Relaxed surfaces of WTiV2 (Fm-3m)

Miller indices refer to the conventional cell with roughly a = 6.2 Å. A slab's termination, or an adsorbate's site, needn't be the most stable one. Unless it was free, the lattice is the bulk crystal's, which may come from another functional.

A (100) slab with Ti4V2 beyond the crystal's formula (Ti6V6W2, net moment 6.9 μB), relaxed in r2SCAN:
14
Lattice="4.3943 0 0 0 4.3943 0 0 0 24.0616" pbc="T T F"
Ti 0 0 7.378
Ti 2.197 2.197 7.47
V 2.197 0 8.913
V 0 2.197 8.913
Ti 0 0 10.451
W 2.197 2.197 10.487
V 2.197 0 12.031
V 0 2.197 12.031
W 0 0 13.574
Ti 2.197 2.197 13.611
V 2.197 0 15.149
V 0 2.197 15.149
Ti 0 0 16.591
Ti 2.197 2.197 16.684

A (100) slab with Ti5W beyond the crystal's formula (Ti7V4W3, net moment 5 μB), relaxed in r2SCAN:
14
Lattice="4.3943 0 0 0 4.3943 0 0 0 24.0616" pbc="T T F"
Ti 2.197 0 7.376
Ti 0 2.197 7.376
W 2.197 2.197 8.904
Ti 0 0 9.01
V 2.197 0 10.461
V 0 2.197 10.461
W 0 0 12.031
Ti 2.197 2.197 12.031
V 2.197 0 13.601
V 0 2.197 13.601
Ti 0 0 15.051
W 2.197 2.197 15.158
Ti 2.197 0 16.686
Ti 0 2.197 16.686

A (100) slab with Ti7W beyond the crystal's formula (Ti12V10W6, net moment 7.2 μB), relaxed in r2SCAN:
28
Lattice="4.3943 0 0 0 8.7885 0 0 0 24.0616" pbc="T T F"
Ti 2.197 0.04 7.362
Ti 2.197 4.354 7.362
Ti 0 6.591 7.369
V 0 2.197 7.515
W 0 4.411 8.92
W 0 8.772 8.92
Ti 2.197 2.197 8.992
Ti 2.197 6.591 8.982
V 2.197 0.012 10.462
V 0 2.197 10.495
V 2.197 4.382 10.462
V 0 6.591 10.462
W 2.197 2.197 12.031
Ti 0 4.461 12.031
W 2.197 6.591 12.031
Ti 0 8.722 12.031
V 2.197 0.012 13.6
V 0 2.197 13.567
V 2.197 4.382 13.6
V 0 6.591 13.6
Ti 2.197 2.197 15.07
W 0 4.411 15.142
Ti 2.197 6.591 15.079
W 0 8.772 15.142
V 0 2.197 16.547
Ti 2.197 0.04 16.7
Ti 2.197 4.354 16.7
Ti 0 6.591 16.693

A (100) slab with Ti4 beyond the crystal's formula (Ti10V12W6, net moment 10 μB), relaxed in r2SCAN:
28
Lattice="6.2144 0 0 0 6.2144 0 0 0 24.0616" pbc="T T F"
Ti 0 0 7.405
Ti 3.107 0 7.475
Ti 0 3.107 7.47
W 3.107 3.107 7.661
V 1.563 1.564 8.916
V 4.651 1.564 8.916
V 1.563 4.65 8.916
V 4.651 4.65 8.916
Ti 0 0 10.442
W 3.107 0 10.472
W 0 3.107 10.467
Ti 3.107 3.107 10.506
V 1.554 1.541 12.031
V 4.661 1.541 12.031
V 1.554 4.674 12.031
V 4.661 4.674 12.031
W 0 0 13.589
Ti 3.107 0 13.62
Ti 0 3.107 13.556
W 3.107 3.107 13.595
V 1.544 1.564 15.146
V 4.671 1.564 15.146
V 1.544 4.65 15.146
V 4.671 4.65 15.146
W 0 3.107 16.401
Ti 0 0 16.587
Ti 3.107 3.107 16.591
Ti 3.107 0 16.656

A (100) slab with Ti2V4 beyond the crystal's formula (Ti4V8W2, net moment 5 μB), relaxed in r2SCAN:
14
Lattice="4.3943 0 0 0 4.3943 0 0 0 24.0616" pbc="T T F"
V 0 0 7.521
Ti 2.197 2.197 7.469
V 2.197 0 8.915
V 0 2.197 8.915
Ti 0 0 10.442
W 2.197 2.197 10.489
V 2.197 0 12.031
V 0 2.197 12.031
W 0 0 13.573
Ti 2.197 2.197 13.62
V 2.197 0 15.147
V 0 2.197 15.147
V 2.197 2.197 16.541
Ti 0 0 16.592
